Relaxed surfaces of Ni7B3 (P63mc)

Miller indices refer to the conventional cell with roughly a = 7.0 Å, c = 4.4 Å. A slab's termination, or an adsorbate's site, needn't be the most stable one. Unless it was free, the lattice is the bulk crystal's, which may come from another functional.

A (10-10) slab (12 B and 28 Ni atoms), relaxed in r2SCAN:
40
Lattice="4.3197 0 0 0 6.9145 0 0 0 24.9059" pbc="T T F"
Ni 2.155 0 7.1
Ni 3.473 2.131 7.338
Ni 3.473 4.783 7.338
B 1.065 1.561 7.514
B 1.065 5.353 7.514
Ni 1.281 3.457 8.028
Ni 0.021 0 8.295
B 3.187 3.457 8.712
Ni 2.131 1.27 9.214
Ni 2.131 5.644 9.214
Ni 4.299 2.139 9.763
Ni 4.299 4.776 9.763
B 0.898 0 10.133
Ni 2.167 3.457 10.449
Ni 3.445 0 10.975
B 3.111 1.962 11.343
B 3.111 4.952 11.343
Ni 1.295 1.269 11.704
Ni 1.295 5.646 11.704
Ni 4.306 3.457 11.936
Ni 2.146 3.457 12.97
Ni 3.455 1.269 13.202
Ni 3.455 5.646 13.202
B 0.951 1.962 13.562
B 0.951 4.952 13.562
Ni 1.285 0 13.931
Ni 0.007 3.457 14.457
B 3.058 0 14.773
Ni 2.139 2.139 15.143
Ni 2.139 4.776 15.143
Ni 4.291 1.27 15.692
Ni 4.291 5.644 15.692
B 1.027 3.457 16.194
Ni 2.181 0 16.61
Ni 3.441 3.457 16.878
B 3.225 1.561 17.392
B 3.225 5.353 17.392
Ni 1.313 2.131 17.568
Ni 1.313 4.783 17.568
Ni 4.315 0 17.806

A (0001) slab (18 B and 42 Ni atoms), relaxed in r2SCAN with the first 20 atoms held:
60
Lattice="6.9145 0 0 -3.4572 5.9881 0 0 0 25.9626" pbc="T T F"
B 1.96 1.132 11.31
B 4.954 1.132 11.31
B 3.457 3.725 11.31
Ni 0 1.482 11.648
Ni -2.173 5.247 11.648
Ni 2.173 5.247 11.648
Ni 3.457 0.525 12.485
Ni 2.183 2.731 12.485
Ni 4.731 2.731 12.485
Ni 0 3.992 12.493
B 0 2.263 13.47
B -1.497 4.856 13.47
B 1.497 4.856 13.47
Ni 1.284 0.741 13.808
Ni 5.631 0.741 13.808
Ni 3.457 4.506 13.808
Ni -1.274 3.257 14.644
Ni 1.274 3.257 14.644
Ni 0 5.463 14.644
Ni 3.457 1.996 14.653
B 1.863 1.076 7.254
B 5.051 1.076 7.254
B 3.457 3.836 7.254
Ni 0 1.554 7.372
Ni -2.111 5.211 7.372
Ni 2.111 5.211 7.372
Ni 3.457 0.481 8.081
Ni 2.146 2.753 8.081
Ni 4.769 2.753 8.081
Ni 0 3.992 8.25
B 0 2.262 9.176
B -1.498 4.857 9.176
B 1.498 4.857 9.176
Ni 1.299 0.75 9.492
Ni 5.615 0.75 9.492
Ni 3.457 4.488 9.492
Ni 3.457 1.996 10.317
Ni -1.287 3.249 10.328
Ni 1.287 3.249 10.328
Ni 0 5.478 10.328
B 1.949 1.125 15.631
B 4.966 1.125 15.631
B 3.457 3.738 15.631
Ni 0 1.506 15.974
Ni -2.153 5.235 15.974
Ni 2.153 5.235 15.974
Ni 3.457 0.513 16.796
Ni 2.173 2.737 16.796
Ni 4.741 2.737 16.796
Ni 0 3.992 16.787
B 0 2.264 17.854
B -1.496 4.856 17.854
B 1.496 4.856 17.854
Ni 1.328 0.767 18.013
Ni 5.586 0.767 18.013
Ni 3.457 4.454 18.013
Ni 3.457 1.996 18.747
Ni -1.297 3.243 18.934
Ni 1.297 3.243 18.934
Ni 0 5.49 18.934

A (10-12) slab (36 B and 84 Ni atoms), relaxed in r2SCAN with the first 42 atoms held:
120
Lattice="6.9145 0 0 0 12.7315 0 0 0 26.19" pbc="T T F"
B 0 2.46 11.053
Ni 0 5.868 11.073
B 1.497 7.761 11.437
B 5.417 7.761 11.437
Ni 3.457 8.205 11.637
Ni 3.457 10.853 11.58
Ni 1.274 3.793 11.822
Ni 5.641 3.793 11.822
Ni 1.284 1.142 11.888
Ni 5.631 1.142 11.888
Ni 1.274 9.664 12
Ni 5.641 9.664 12
B 1.96 11.997 12.205
B 4.954 11.997 12.205
Ni 3.457 2.61 12.257
Ni 2.173 6.114 12.391
Ni 4.741 6.114 12.391
B 3.457 4.567 12.589
Ni 0 11.782 12.642
Ni 0 7.589 12.748
Ni 3.457 0.235 13.105
B 3.457 9.558 13.085
B 1.96 2.128 13.469
B 4.954 2.128 13.469
Ni 0 5.22 13.612
Ni 0 2.573 13.668
Ni 2.173 8.241 13.92
Ni 4.741 8.241 13.92
Ni 2.183 10.891 13.853
Ni 4.731 10.891 13.853
Ni 2.183 4.031 14.032
Ni 4.731 4.031 14.032
B 1.497 6.365 14.237
B 5.417 6.365 14.237
Ni 0 9.708 14.289
Ni 1.284 0.481 14.423
Ni 5.631 0.481 14.423
B 0 11.666 14.621
Ni 3.457 6.149 14.674
Ni 3.457 1.956 14.78
B 0 3.925 15.117
Ni 0 7.334 15.136
B 0 0.995 7.326
B 1.602 6.384 7.687
B 5.313 6.384 7.687
Ni 3.457 6.852 7.667
Ni 3.457 9.391 7.655
Ni 1.337 2.243 7.808
Ni 5.578 2.243 7.808
Ni 1.278 12.376 7.883
Ni 5.636 12.376 7.883
Ni 1.263 8.243 7.95
Ni 5.652 8.243 7.95
B 1.892 10.459 8.097
B 5.022 10.459 8.097
Ni 3.457 1.138 8.202
B 3.457 3.069 8.31
Ni 2.19 4.632 8.349
Ni 4.724 4.632 8.349
Ni 0 6.019 8.613
Ni 0 10.333 8.616
Ni 3.457 11.515 8.842
B 3.457 8.118 9.13
B 1.97 0.668 9.387
B 4.945 0.668 9.387
Ni 0 3.726 9.517
Ni 0 1.128 9.592
Ni 2.162 9.448 9.807
Ni 4.753 9.448 9.807
Ni 2.214 2.602 9.948
Ni 4.7 2.602 9.948
Ni 2.13 6.763 9.851
Ni 4.785 6.763 9.851
B 1.498 4.858 10.163
B 5.416 4.858 10.163
Ni 0 8.255 10.222
Ni 1.31 11.757 10.373
Ni 5.605 11.757 10.373
Ni 3.457 4.708 10.646
B 0 10.233 10.587
Ni 3.457 0.464 10.698
B 1.516 9.233 15.496
B 5.399 9.233 15.496
Ni 3.457 9.719 15.71
Ni 3.457 12.332 15.717
Ni 1.328 2.636 15.891
Ni 5.587 2.636 15.891
Ni 1.289 5.238 15.886
Ni 5.626 5.238 15.886
Ni 1.299 11.112 16.059
Ni 5.616 11.112 16.059
B 1.968 0.756 16.343
B 4.947 0.756 16.343
Ni 3.457 4.098 16.311
Ni 2.117 7.541 16.376
Ni 4.798 7.541 16.376
Ni 0 0.415 16.549
B 3.457 6.052 16.71
Ni 0 9.015 16.78
Ni 3.457 1.744 17.224
B 3.457 11.004 17.307
B 1.954 3.597 17.6
B 4.96 3.597 17.6
Ni 0 4.011 17.574
Ni 0 6.594 17.621
Ni 2.126 9.615 17.849
Ni 4.788 9.615 17.849
Ni 2.073 12.317 17.972
Ni 4.841 12.317 17.972
Ni 1.19 1.811 18.148
Ni 5.724 1.811 18.148
Ni 2.151 5.592 18.118
Ni 4.764 5.592 18.118
Ni 0 11.016 18.234
B 1.47 7.666 18.317
B 5.444 7.666 18.317
Ni 3.457 7.609 18.36
B 0 0.167 18.528
Ni 3.457 3.56 18.791
Ni 0 8.695 19.06

A (10-11) slab (18 B and 42 Ni atoms), relaxed in r2SCAN with the first 20 atoms held:
60
Lattice="6.9145 0 0 3.4572 7.3836 0 0 0 23.5708" pbc="T T F"
B 6.914 2.405 10.493
Ni 3.457 0.42 10.711
Ni 4.741 6.287 10.774
Ni 9.088 6.287 10.774
Ni 5.641 3.898 10.865
Ni 8.188 3.898 10.865
B 3.457 4.854 11.39
Ni 3.457 2.881 11.609
Ni 1.284 1.369 11.658
Ni 5.631 1.369 11.658
Ni 6.914 5.763 12.193
B 5.417 7.036 12.479
B 8.412 7.036 12.479
B 1.96 2.751 12.907
B 4.954 2.751 12.907
Ni 4.731 4.736 12.924
Ni 9.098 4.736 12.924
Ni 6.914 3.234 12.976
Ni 3.457 6.949 12.959
Ni 3.457 0.831 13.077
B 3.457 7.365 7.299
Ni 1.356 1.3 7.436
Ni 5.558 1.3 7.436
Ni 2.188 3.664 7.367
Ni 4.727 3.664 7.367
Ni 6.914 5.089 7.376
B 3.457 2.193 7.726
Ni 3.457 0.259 8.087
Ni 4.77 6.222 8.138
Ni 9.059 6.222 8.138
Ni 6.914 3.124 8.674
B 5.447 4.484 8.931
B 8.382 4.484 8.931
B 1.968 0.218 9.392
B 4.947 0.218 9.392
Ni 6.914 0.696 9.45
Ni 2.218 2.197 9.425
Ni 4.696 2.197 9.425
Ni 3.457 4.461 9.467
Ni 6.914 5.684 9.608
B 6.914 4.91 14.026
Ni 1.335 1.416 14.237
Ni 5.58 1.416 14.237
Ni 3.457 2.955 14.204
Ni 5.636 6.418 14.363
Ni 8.193 6.418 14.363
B 6.914 0.05 14.932
Ni 3.457 5.436 15.149
Ni 5.623 3.868 15.242
Ni 8.206 3.868 15.242
Ni 3.457 0.894 15.682
B 2.003 2.101 16.037
B 4.912 2.101 16.037
Ni 6.914 2.011 16.152
B 5.024 5.399 16.246
B 8.805 5.399 16.246
Ni 6.914 5.841 16.324
Ni 4.775 7.368 16.388
Ni 9.054 7.368 16.388
Ni 3.457 3.382 16.503

A (11-20) slab (24 B and 56 Ni atoms), relaxed in r2SCAN with the first 28 atoms held:
80
Lattice="4.3197 0 0 0 11.9762 0 0 0 26.5351" pbc="T T F"
Ni 2.149 2.731 11.721
Ni 1.312 5.247 11.731
Ni 3.472 6.729 11.731
Ni 4.309 9.245 11.721
B 0.974 1.132 11.944
B 3.134 10.845 11.944
B 3.134 4.856 12.407
B 0.974 7.12 12.407
Ni 3.472 0.741 12.621
Ni 4.309 3.257 12.631
Ni 2.149 8.72 12.631
Ni 1.312 11.235 12.621
Ni 1.312 1.482 13.904
B 3.134 2.263 13.904
Ni 2.157 3.992 13.904
Ni 4.309 5.463 13.904
Ni 2.149 6.513 13.904
Ni 4.317 7.984 13.904
B 0.974 9.713 13.904
Ni 3.472 10.494 13.904
Ni 3.472 0.741 15.188
Ni 4.309 3.257 15.178
Ni 2.149 8.72 15.178
Ni 1.312 11.235 15.188
B 3.134 4.856 15.402
B 0.974 7.12 15.402
B 0.974 1.132 15.865
B 3.134 10.845 15.865
Ni 2.122 4.016 7.038
Ni 4.282 7.96 7.038
Ni 1.261 1.523 7.074
B 3.019 2.292 7.14
Ni 0.092 5.506 7.116
Ni 2.252 6.47 7.116
B 0.859 9.684 7.14
Ni 3.421 10.453 7.074
Ni 4.297 3.275 8.185
Ni 2.137 8.701 8.185
Ni 3.444 0.76 8.267
Ni 1.284 11.216 8.267
B 3.121 4.895 8.432
B 0.961 7.081 8.432
B 0.972 1.13 8.928
B 3.131 10.846 8.928
Ni 2.147 2.759 9.19
Ni 1.329 5.226 9.211
Ni 3.489 6.75 9.211
Ni 4.306 9.217 9.19
Ni 2.137 0.525 10.44
Ni 4.318 1.996 10.43
Ni 3.47 4.506 10.437
Ni 1.31 7.471 10.437
Ni 2.159 9.98 10.43
Ni 4.297 11.451 10.44
B 0.959 3.727 10.476
B 3.119 8.249 10.476
Ni 2.148 2.761 16.103
Ni 1.317 5.242 16.077
Ni 3.477 6.734 16.077
Ni 4.308 9.216 16.103
Ni 2.145 0.549 17.338
Ni 3.503 4.54 17.343
Ni 1.343 7.436 17.343
Ni 4.305 11.427 17.338
Ni 0.051 1.985 17.379
B 0.982 3.758 17.412
B 3.142 8.218 17.412
Ni 2.21 9.992 17.379
Ni 2.214 2.81 18.649
Ni 0.054 9.166 18.649
Ni 1.293 5.324 18.731
Ni 3.453 6.652 18.731
B 1.129 1.209 19.057
B 3.289 10.768 19.057
Ni 3.492 0.745 19.33
B 3.056 4.687 19.269
B 0.896 7.289 19.269
Ni 1.332 11.231 19.33
Ni 0.053 3.291 19.38
Ni 2.212 8.685 19.38

A (21-31) slab (36 B and 84 Ni atoms), relaxed in r2SCAN with the first 43 atoms held:
120
Lattice="8.1529 0 0 1.6455 10.9427 0 0 0 25.7499" pbc="T T F"
B 8.151 3.713 10.731
Ni 6.424 6.651 10.741
B 9.17 8.863 11
Ni 4.073 3.834 11.277
Ni 0.695 0.12 11.505
Ni 2.928 1.49 11.515
B 7.007 0.941 11.623
B 5.612 5.041 11.599
Ni 6.796 8.875 11.567
Ni 1.895 4.973 12.021
Ni 4.128 6.342 12.031
Ni 8.653 7.223 11.993
Ni 2.72 8.588 12.007
Ni 6.359 2.771 12.095
Ni 7.504 4.879 12.218
B 5.094 8.063 12.223
Ni 5.22 0.439 12.327
Ni 0.751 2.628 12.26
Ni 4.636 10.005 12.306
B 4.467 2.269 12.491
B 2.287 6.78 12.736
Ni 8.712 9.718 12.746
B 1.661 0.986 13.004
Ni 6.362 6.901 13.282
Ni 2.984 3.187 13.51
Ni 5.217 4.556 13.52
Ni 7.44 0.999 13.572
B 1.143 4.008 13.628
B 7.9 8.107 13.604
Ni 3.363 0.712 14.012
Ni 4.184 8.039 14.026
Ni 6.417 9.409 14.036
Ni 2.789 10.29 13.998
Ni 8.648 5.838 14.1
B 5.737 0.186 14.228
Ni 1.64 7.946 14.223
Ni 5.279 2.129 14.311
Ni 7.508 3.506 14.332
Ni 3.04 5.695 14.264
B 6.756 5.336 14.496
B 4.576 9.846 14.741
Ni 1.203 1.841 14.75
B 3.949 4.053 15.009
B 4.85 2.969 7.273
Ni 9.272 8.716 7.484
Ni 5.762 4.766 7.619
Ni 8.154 6.292 7.594
Ni 2.17 2.653 7.713
B 4.299 6.032 7.716
B 2.755 9.72 7.691
Ni 4.219 1.218 7.925
Ni 6.487 2.311 7.955
Ni 7.772 0.152 8.099
B 0.407 1.971 8.101
Ni 3.351 7.661 8.055
Ni 7.136 9.772 8.069
Ni 2.396 5.336 8.243
Ni 5.87 7.309 8.236
Ni 4.625 9.653 8.203
Ni 8.24 3.901 8.318
B 1.506 7.082 8.46
B 5.907 0.595 8.708
Ni 4.024 3.597 8.838
B 6.923 5.764 8.942
Ni 1.773 0.655 9.098
B 3.28 1.871 9.517
Ni 8.161 7.98 9.534
B 6.317 8.807 9.527
Ni 2.319 9.38 9.594
Ni 4.491 5.788 9.654
Ni 7.776 1.898 10.017
Ni 1.827 3.245 10.036
Ni 6.379 4.143 9.998
Ni 8.623 5.504 10.012
Ni 5.719 10.683 10.046
Ni 5.228 1.812 10.205
B 2.75 4.982 10.172
Ni 2.342 6.95 10.299
Ni 4.572 8.332 10.33
Ni 8.27 10.51 10.288
B 3.859 10.211 10.494
Ni 8.654 9.939 15.237
Ni 7.52 7.605 15.536
B 0.37 0.224 15.605
Ni 1.628 4.041 15.566
Ni 5.302 6.263 15.566
B 3.472 7.043 15.634
Ni 4.806 0.169 16.005
Ni 7.045 1.507 16.005
Ni 3.467 2.409 16.013
Ni 5.624 3.792 15.999
Ni 2.881 8.882 16.064
Ni 2.264 0.111 16.19
B 8.065 3.198 16.216
Ni 7.607 5.163 16.284
Ni 1.653 6.549 16.258
Ni 5.397 8.852 16.286
B 9.129 8.423 16.501
B 5.3 1.984 16.896
Ni 3.481 4.913 16.925
B 6.219 7.164 17.123
Ni 1.156 2.085 17.34
Ni 7.637 9.245 17.442
Ni 9.732 10.607 17.454
Ni 3.986 7.179 17.576
B 2.697 3.199 17.697
Ni 7.089 3.15 17.919
B 5.913 10.182 17.936
Ni 1.242 4.615 17.983
Ni 5.762 5.435 17.968
Ni 8.008 6.8 18.026
Ni 5.811 0.622 18.145
Ni 3.356 1.066 18.1
B 2.293 6.265 18.088
B 1.536 0.393 18.204
Ni 4.593 3.169 18.211
Ni 1.849 8.186 18.216
Ni 3.976 9.636 18.203
B 7.529 4.949 18.426
Ni 5.912 8.259 18.665

A (11-21) slab (24 B and 56 Ni atoms), relaxed in r2SCAN with the first 32 atoms held:
80
Lattice="8.1529 0 0 -0.6433 8.1275 0 0 0 25.2918" pbc="T T F"
Ni 4.075 1.469 10.565
Ni 2.219 3.175 10.559
Ni 6.295 2.788 10.914
B 0.516 2.226 10.994
Ni 5.916 5.311 11.039
B 5.862 0.856 11.175
B 4.075 6.077 11.355
Ni -0.004 6.635 11.386
Ni 0.058 4.088 11.554
Ni 1.784 0.839 11.733
Ni 4.135 3.701 11.909
Ni 2.287 5.417 11.914
B 3.323 1.929 12.344
Ni 3.427 7.734 12.264
Ni 5.972 7.555 12.388
B 1.535 7.15 12.524
Ni 7.759 1.759 12.736
B 6.881 5.78 12.705
Ni 5.215 1.619 12.903
Ni 1.84 3.083 13.083
Ni 6.364 3.946 13.264
Ni 4.508 5.652 13.258
Ni 0.431 5.266 13.614
B 2.805 4.703 13.693
Ni 0.052 7.788 13.738
B -0.002 3.333 13.874
B 7.007 0.427 14.055
Ni 2.928 0.985 14.085
Ni 2.347 6.565 14.253
Ni 4.073 3.316 14.433
Ni 6.424 6.178 14.608
Ni 4.576 7.894 14.613
Ni 1.358 2.456 7.221
Ni 2.605 4.863 7.427
B 2.614 1.084 7.496
Ni 1.32 7.354 7.809
Ni 4.763 6.168 7.875
Ni 8.014 0.563 8.022
Ni 4.176 0.21 8.174
B 5.595 7.9 8.19
Ni 3.618 2.696 8.335
B 2.931 6.457 8.451
B 1.861 3.632 8.669
Ni 5.839 4.131 8.729
Ni 5.946 1.612 8.883
Ni 6.894 6.473 9.048
Ni -0.007 2.978 9.212
Ni 1.79 1.205 9.304
Ni 1.015 5.322 9.359
B 0.334 7.501 9.493
Ni 3.627 5.027 9.728
B 7.366 4.681 9.807
B 4.623 3.28 9.954
Ni 4.822 7.414 10.071
Ni 2.255 7.243 10.195
Ni 7.706 0.604 10.419
Ni 6.399 2.056 14.937
B 5.555 4.459 15.037
Ni 0.733 1.874 15.069
B 4.506 1.533 15.232
B 1.748 0.121 15.398
Ni 7.474 4.129 15.544
Ni 1.929 4.159 15.503
Ni 4.06 5.577 15.833
Ni 0.465 6.426 15.877
Ni 6.669 8.095 16.13
Ni 2.972 2.067 16.347
Ni 2.78 7.654 16.423
B 4.903 7.198 16.485
B 2.188 5.744 16.609
Ni 5.188 3.457 16.681
Ni 5.259 0.988 16.913
B 1.14 2.734 16.863
Ni 6.36 5.818 17.082
Ni 1.239 0.688 17.201
Ni 7.432 2.25 17.207
Ni 0.536 4.492 17.54
B -0.409 7.119 17.52
B 6.8 3.983 17.578
Ni 1.343 6.683 18.141

A (20-21) slab (30 B and 70 Ni atoms), relaxed in r2SCAN with the first 34 atoms held:
100
Lattice="6.9145 0 0 3.4572 10.5118 0 0 0 25.9835" pbc="T T F"
Ni 6.914 0.148 11.186
B 5.417 10.182 11.282
B 8.412 10.182 11.282
Ni 1.274 3.621 11.435
Ni 5.641 3.621 11.435
B 6.914 2.09 11.582
B 3.457 4.698 11.611
B 5.417 7.117 11.912
B 8.412 7.117 11.912
Ni 6.914 5.822 12.066
Ni 6.914 8.429 12.082
Ni 3.457 0.29 12.449
Ni 3.457 7.196 12.392
Ni 3.457 2.91 12.476
Ni 1.284 1.501 13.026
Ni 5.631 1.501 13.026
Ni 4.741 9.393 13.014
Ni 9.088 9.393 13.014
Ni 2.183 5.097 13.097
Ni 4.731 5.097 13.097
Ni 6.914 3.698 13.647
B 1.96 3.22 13.743
B 4.954 3.22 13.743
Ni 5.641 7.172 13.896
Ni 8.188 7.172 13.896
B 6.914 5.64 14.043
B 3.457 8.248 14.072
B 1.96 0.156 14.372
B 4.954 0.156 14.372
Ni 3.457 1.467 14.543
Ni 6.914 9.373 14.526
Ni 6.914 0.234 14.853
Ni 3.457 3.841 14.91
Ni 3.457 6.461 14.937
B 1.575 0.236 7.158
B 5.34 0.236 7.158
Ni 6.914 1.353 7.25
Ni 3.457 9.483 7.169
Ni 6.914 6.306 7.645
Ni 3.457 0.025 7.659
Ni 6.914 3.686 7.704
Ni 2.138 2.198 8.063
Ni 4.776 2.198 8.063
Ni 5.543 8.494 8.123
Ni 8.286 8.494 8.123
Ni 2.164 4.904 8.167
Ni 4.751 4.904 8.167
Ni 3.457 7.049 8.729
B 5.41 6.642 8.784
B 8.419 6.642 8.784
B 3.457 8.962 9.019
Ni 1.27 0.027 9.075
Ni 5.645 0.027 9.075
B 3.457 1.267 9.191
B 1.483 3.567 9.368
B 5.432 3.567 9.368
Ni 6.914 2.253 9.626
Ni 6.914 4.906 9.684
Ni 3.457 3.594 9.908
Ni 6.914 7.287 9.967
Ni 6.914 9.865 10.035
Ni 4.744 8.452 10.544
Ni 9.085 8.452 10.544
Ni 2.179 5.851 10.564
Ni 4.736 5.851 10.564
Ni 2.17 1.55 10.67
Ni 4.744 1.55 10.67
Ni 5.602 5.05 15.445
Ni 8.227 5.05 15.445
Ni 1.312 2.385 15.474
Ni 5.603 2.385 15.474
Ni 4.726 8.618 15.546
Ni 9.103 8.618 15.546
Ni 6.914 7.137 16.05
B 4.924 6.771 16.348
B 8.905 6.771 16.348
Ni 2.179 0.183 16.351
Ni 4.736 0.183 16.351
B 6.914 9.116 16.484
B 6.914 1.292 16.645
B 1.982 3.753 16.794
B 4.932 3.753 16.794
Ni 3.457 2.408 16.967
Ni 3.457 5.081 17.031
Ni 6.914 3.478 17.236
Ni 3.457 9.916 17.446
Ni 3.457 7.418 17.456
Ni 5.733 5.715 17.829
Ni 8.096 5.715 17.829
Ni 5.678 8.407 17.825
Ni 8.151 8.407 17.825
Ni 1.325 1.501 18.192
Ni 5.59 1.501 18.192
B 5.096 10.126 18.397
B 8.733 10.126 18.397
Ni 3.457 0.254 18.536
Ni 2.073 3.698 18.733
Ni 4.842 3.698 18.733
B 3.457 2.173 18.88
B 6.914 4.457 18.866

A (11-22) slab (36 B and 84 Ni atoms), relaxed in r2SCAN with the first 44 atoms held:
120
Lattice="8.1529 0 0 0 11.9762 0 0 0 25.0053" pbc="T T F"
Ni 0.695 1.482 10.654
Ni 4.772 4.506 10.654
Ni 2.219 8.72 10.688
Ni 6.295 9.245 10.688
B 7.399 7.12 11.16
B 3.323 10.845 11.16
Ni 3.683 6.729 11.334
Ni 7.759 11.235 11.334
B 7.007 1.132 11.405
Ni 5.22 1.996 11.37
Ni 1.143 3.992 11.37
B 2.93 4.856 11.405
Ni 1.139 6.513 11.363
Ni 5.215 11.451 11.363
Ni 2.928 0.741 11.805
Ni 7.005 5.247 11.805
Ni 0.058 8.72 12.038
Ni 4.135 9.245 12.038
B 1.661 2.263 12.199
B 5.737 3.725 12.199
Ni 7.44 2.731 12.52
Ni 3.363 3.257 12.52
Ni 5.916 7.471 12.485
Ni 1.84 10.494 12.485
B 4.467 1.132 12.992
B 0.391 4.856 12.992
Ni 6.359 0.525 13.195
Ni 0.751 0.741 13.166
Ni 4.827 5.247 13.166
Ni 2.283 5.463 13.195
B 4.075 7.12 13.237
Ni 2.287 7.984 13.202
Ni 6.364 9.98 13.202
B 8.151 10.845 13.237
Ni 8.149 6.729 13.637
Ni 4.073 11.235 13.637
Ni 5.279 2.731 13.87
Ni 1.203 3.257 13.87
B 6.881 8.251 14.03
B 2.805 9.713 14.03
Ni 2.984 1.482 14.317
Ni 7.061 4.506 14.317
Ni 4.508 8.72 14.352
Ni 0.431 9.245 14.352
Ni 6.529 1.476 7.133
Ni 2.453 4.512 7.133
Ni 3.082 2.037 7.73
Ni 7.158 3.951 7.73
B 4.78 1.052 7.789
B 0.704 4.936 7.789
Ni 6.974 6.379 7.757
Ni 1.322 6.765 7.773
B 5.225 7.098 7.772
B 1.149 10.866 7.772
Ni 5.398 11.2 7.773
Ni 2.897 11.585 7.757
Ni 0.603 0.694 8.157
Ni 4.68 5.294 8.157
Ni 5.832 8.756 8.411
Ni 1.756 9.209 8.411
B 7.522 2.226 8.585
B 3.445 3.762 8.585
Ni 5.178 2.831 8.704
Ni 1.101 3.157 8.704
Ni 3.621 7.51 8.795
Ni 7.697 10.455 8.795
B 2.158 1.178 9.22
B 6.234 4.81 9.22
Ni 6.59 0.723 9.532
Ni 2.514 5.265 9.532
Ni 8.105 7.975 9.516
Ni 4.029 9.99 9.516
Ni 4.049 0.551 9.573
Ni 8.126 5.438 9.573
B 1.784 7.147 9.57
B 5.861 10.817 9.57
Ni 5.856 6.731 9.955
Ni 1.779 11.233 9.955
Ni 2.969 2.738 10.214
Ni 7.045 3.25 10.214
B 4.584 8.264 10.339
B 0.507 9.7 10.339
B 1.516 7.108 14.867
B 5.592 10.856 14.867
Ni 7.533 1.97 14.998
Ni 3.456 4.018 14.998
Ni 3.424 6.497 15.016
Ni 5.927 6.761 14.978
Ni 1.851 11.203 14.978
Ni 7.5 11.467 15.016
B 1.187 1.136 15.145
B 5.264 4.852 15.145
Ni 5.215 0.77 15.526
Ni 1.138 5.218 15.526
Ni 2.328 8.74 15.687
Ni 6.404 9.224 15.687
B 3.947 2.297 15.878
B 8.023 3.691 15.878
Ni 1.634 2.805 16.207
Ni 5.71 3.183 16.207
Ni 8.129 7.408 16.197
Ni 4.053 10.556 16.197
Ni 2.917 0.751 16.611
Ni 6.994 5.237 16.611
B 6.773 1.117 16.672
B 2.697 4.871 16.672
Ni 4.498 7.98 16.847
Ni 0.422 9.984 16.847
Ni 0.548 0.452 16.888
Ni 4.625 5.536 16.888
B 6.191 7.027 16.968
B 2.115 10.937 16.968
Ni 2.271 6.8 17.106
Ni 6.347 11.164 17.106
Ni 7.665 2.646 17.456
Ni 3.589 3.342 17.456
B 1.064 8.33 17.537
B 5.14 9.634 17.537
Ni 6.804 8.627 17.899
Ni 2.728 9.337 17.899

A (21-30) slab (30 B and 70 Ni atoms), relaxed in r2SCAN with the first 38 atoms held:
100
Lattice="4.3197 0 0 0 18.294 0 0 0 26.159" pbc="T T F"
Ni 1.312 1.456 10.956
B 3.134 11.02 11.112
B 0.974 7.274 11.361
Ni 3.472 16.838 11.517
Ni 4.309 9.491 11.633
B 0.974 16.071 11.664
B 3.134 5.052 11.789
Ni 4.309 3.439 11.872
Ni 4.317 14.374 11.991
Ni 3.472 7.019 12.099
Ni 2.149 12.929 12.269
Ni 3.472 0.97 12.357
Ni 1.312 5.563 12.379
Ni 4.309 11.898 12.467
Ni 1.312 17.809 12.637
Ni 2.157 10.454 12.745
B 0.974 1.482 12.947
Ni 2.149 3.095 12.864
B 3.134 8.756 13.072
Ni 2.149 15.337 13.103
Ni 1.312 7.989 13.22
B 3.134 17.553 13.375
B 0.974 13.808 13.624
Ni 3.472 5.078 13.78
B 0.974 4.311 13.927
Ni 4.309 16.024 13.897
Ni 4.309 9.972 14.135
B 3.134 11.585 14.052
Ni 4.317 2.613 14.254
Ni 3.472 13.552 14.362
Ni 2.149 1.169 14.532
Ni 3.472 7.504 14.62
Ni 1.312 12.097 14.642
Ni 4.309 0.138 14.731
Ni 1.312 6.048 14.9
Ni 2.157 16.987 15.009
Ni 2.149 9.628 15.128
B 0.974 8.015 15.211
Ni 3.412 3.713 7.137
B 0.882 3.025 7.318
Ni 4.304 1.298 7.527
Ni 2.271 18.135 7.874
Ni 3.481 6.217 7.962
Ni 0.111 17.188 8.055
Ni 1.292 4.731 8.185
B 1.062 6.695 8.343
Ni 2.142 15.708 8.262
Ni 2.14 2.223 8.537
Ni 2.16 8.295 8.461
B 3.039 14.037 8.699
Ni 1.276 13.273 8.774
B 3.179 4.534 8.854
B 0.972 0.675 9.054
Ni 3.475 10.267 9.346
Ni 4.312 2.942 9.403
B 1.044 9.614 9.361
Ni 4.315 15.206 9.538
B 3.138 16.839 9.462
Ni 0.026 7.898 9.612
Ni 3.502 0.513 9.884
Ni 2.158 6.394 10.026
Ni 3.461 12.743 10.093
Ni 1.349 17.309 10.165
Ni 0.007 5.403 10.254
Ni 1.301 11.269 10.385
Ni 2.172 3.917 10.471
Ni 2.164 14.875 10.614
B 0.978 13.241 10.673
B 3.119 2.224 10.837
Ni 2.146 8.804 10.857
Ni 2.153 3.603 15.355
B 3.13 15.274 15.366
Ni 1.334 14.491 15.461
B 3.084 5.761 15.657
B 1.005 2.005 15.923
Ni 3.503 11.646 16.009
Ni 4.305 4.257 16.133
B 0.985 10.897 16.212
Ni 0.043 16.426 16.406
Ni 0.063 9.165 16.526
B 3.239 18.042 16.538
Ni 3.44 1.758 16.588
Ni 1.315 0.256 16.795
Ni 2.155 7.717 16.771
Ni 4.303 6.677 16.895
Ni 3.445 13.987 16.966
Ni 1.285 12.693 17.221
Ni 2.205 16.091 17.228
Ni 2.177 5.193 17.399
B 0.878 14.714 17.382
Ni 1.311 2.843 17.636
B 3.215 3.453 17.622
Ni 2.223 10.243 17.608
B 3.056 12.18 17.87
Ni 0.063 10.833 18.249
B 1.117 8.805 18.344
Ni 4.303 4.824 18.522
B 3.232 6.469 18.6
Ni 3.476 8.402 18.678
Ni 1.284 6.959 18.917
